Relaxed crystal structures

Lu2O2Se (I4/mmm), relaxed in r2SCAN+rVV10:
{"group": "I4/mmm", "cell": {"a": 3.73, "c": 11.751}, "sites": [["Lu", "4e", 0, 0, 0.3436], ["O", "4d", 0, 0.5, 0.25], ["Se", "2a", 0, 0, 0]]}

Lu2O2Se (P63/mmc), relaxed in r2SCAN+rVV10:
{"group": "P6_3/mmc", "cell": {"a": 3.727, "c": 26.658}, "sites": [["Lu", "4f", "1/3", "2/3", 0.0727], ["Lu", "4f", "1/3", "2/3", 0.6771], ["O", "4f", "1/3", "2/3", 0.1565], ["O", "4f", "1/3", "2/3", 0.5934], ["Se", "2a", 0, 0, 0], ["Se", "2b", 0, 0, 0.25]]}
